Relaxed point defects in ZnGeMg (P4/nmm)

Each is one defect in a periodic cell, named by the atoms that it adds and removes. Nearby atoms may have rearranged, and its site needn't be the most stable one. Unless it was free, the lattice is the bulk crystal's, which may come from another functional.

One Mg vacancy (Ge16Mg15Zn16), relaxed in r2SCAN:
47
Lattice="0 -8.0749 6.6032 -8.0749 0 6.6032 -16.1497 -16.1497 13.2065" pbc="T T T"
Mg -3.028 -3.028 4.386
Ge -1.005 -5.051 4.937
Ge -5.051 -1.005 4.937
Ge -5.014 -5.014 4.993
Zn -5.091 -7.065 6.522
Zn -7.065 -5.091 6.522
Ge -7.065 -7.065 8.233
Ge -3.023 -7.065 8.225
Ge -7.065 -3.023 8.225
Mg -9.079 -9.079 8.834
Mg -5.052 -9.079 8.834
Mg -9.079 -5.052 8.834
Mg -7.065 -11.128 10.947
Mg -11.128 -7.065 10.947
Mg -7.065 -7.065 10.941
Mg -11.103 -11.103 10.989
Ge -13.126 -13.126 11.54
Ge -9.08 -9.08 11.54
Ge -9.117 -13.089 11.596
Ge -13.089 -9.117 11.596
Zn -9.04 -15.14 13.125
Zn -15.14 -9.04 13.125
Zn -13.164 -15.14 13.2
Zn -15.14 -13.164 13.2
Zn -11.133 -13.096 13.237
Zn -13.096 -11.133 13.237
Zn -9.11 -11.073 13.237
Zn -11.073 -9.11 13.237
Ge -11.108 -15.14 14.828
Ge -15.14 -11.108 14.828
Ge -15.14 -15.14 14.932
Ge -11.103 -11.103 14.922
Mg -17.111 -17.111 15.514
Mg -13.17 -17.111 15.514
Mg -17.111 -13.17 15.514
Mg -13.17 -13.17 15.514
Mg -15.14 -19.153 17.55
Mg -19.153 -15.14 17.55
Ge -17.192 -17.192 18.199
Zn -17.117 -23.215 19.803
Zn -19.148 -21.171 19.84
Zn -17.185 -19.208 19.84
Zn -21.171 -19.148 19.84
Zn -19.208 -17.185 19.84
Zn -23.215 -17.117 19.803
Ge -19.178 -19.178 21.525
Mg -21.201 -21.201 22.04

One Zn vacancy (Ge16Mg16Zn15), relaxed in r2SCAN:
47
Lattice="0 -8.0749 6.6032 -8.0749 0 6.6032 -16.1497 -16.1497 13.2065" pbc="T T T"
Mg -3.082 -3.021 4.335
Ge -5.047 -5.075 4.933
Zn -5.047 -7.065 6.603
Zn -1.018 -7.065 6.586
Zn -7.061 -5.051 6.603
Zn -3.032 -5.051 6.603
Ge -7.078 -3.022 8.244
Ge -7.037 -7.065 8.273
Ge -3.056 -7.065 8.273
Mg -5.047 -9.138 8.89
Mg -9.091 -9.031 8.872
Mg -9.091 -5.1 8.872
Mg -11.157 -11.11 10.938
Mg -7.012 -11.096 10.938
Mg -11.049 -7.065 10.919
Mg -6.91 -7.065 11.038
Ge -13.122 -9.056 11.536
Ge -13.122 -13.116 11.582
Ge -9.091 -13.109 11.565
Ge -9.078 -9.097 11.565
Zn -9.075 -15.14 13.189
Zn -15.103 -13.159 13.206
Zn -11.141 -13.159 13.206
Zn -13.122 -11.094 13.224
Zn -9.084 -11.103 13.206
Zn -15.136 -9.08 13.206
Zn -11.107 -9.08 13.206
Ge -15.146 -15.14 14.831
Ge -11.097 -15.14 14.831
Ge -15.153 -11.109 14.848
Ge -11.09 -11.109 14.848
Mg -13.122 -17.003 15.375
Mg -13.122 -13.277 15.375
Mg -17.152 -17.105 15.475
Mg -17.152 -13.175 15.475
Mg -15.087 -19.185 17.541
Mg -15.194 -15.14 17.523
Mg -19.333 -15.14 17.641
Ge -17.153 -21.184 18.169
Ge -21.196 -17.165 18.185
Ge -17.166 -17.172 18.169
Zn -21.196 -19.187 19.827
Zn -17.159 -19.178 19.81
Zn -23.178 -17.121 19.81
Zn -19.215 -17.121 19.81
Ge -19.165 -19.171 21.451
Mg -21.196 -21.143 22.097

One Ge vacancy (Ge15Mg16Zn16), relaxed in r2SCAN:
47
Lattice="0 -8.0749 6.6032 -8.0749 0 6.6032 -16.1497 -16.1497 13.2065" pbc="T T T"
Mg -3.071 -3.025 4.319
Ge -5.029 -5.069 4.936
Ge -1.027 -5.004 4.926
Zn -0.926 -7.066 6.537
Zn -5.02 -7.066 6.595
Zn -7.048 -5.072 6.574
Zn -3.024 -5.056 6.593
Zn -5.033 -3.047 6.608
Ge -7.059 -3.045 8.23
Ge -7.015 -7.066 8.277
Mg -9.098 -9.033 8.843
Mg -9.098 -5.1 8.843
Mg -5.026 -9.123 8.888
Mg -11.146 -11.108 10.923
Mg -7.006 -11.083 10.94
Mg -11.037 -7.066 10.915
Mg -6.92 -7.066 11.069
Ge -13.104 -9.064 11.539
Ge -9.102 -9.129 11.529
Ge -13.121 -13.136 11.599
Ge -9.073 -13.109 11.551
Zn -9.041 -15.141 13.154
Zn -15.142 -13.162 13.191
Zn -11.137 -13.155 13.199
Zn -13.108 -11.086 13.211
Zn -9.077 -11.108 13.196
Zn -15.123 -9.061 13.177
Zn -11.099 -9.077 13.197
Zn -15.133 -15.141 14.763
Ge -11.135 -15.141 14.806
Ge -15.134 -11.088 14.833
Ge -11.09 -11.104 14.838
Mg -17.087 -17.128 15.449
Mg -13.177 -17.012 15.383
Mg -13.177 -13.271 15.383
Mg -17.087 -13.154 15.449
Mg -15.081 -19.2 17.543
Mg -15.117 -15.141 17.456
Mg -19.295 -15.141 17.642
Ge -17.148 -17.174 18.154
Ge -21.196 -17.147 18.202
Zn -17.152 -19.175 19.799
Zn -23.217 -17.121 19.794
Zn -19.212 -17.128 19.802
Ge -19.165 -19.179 21.441
Ge -19.103 -23.216 21.471
Mg -21.175 -21.16 22.094
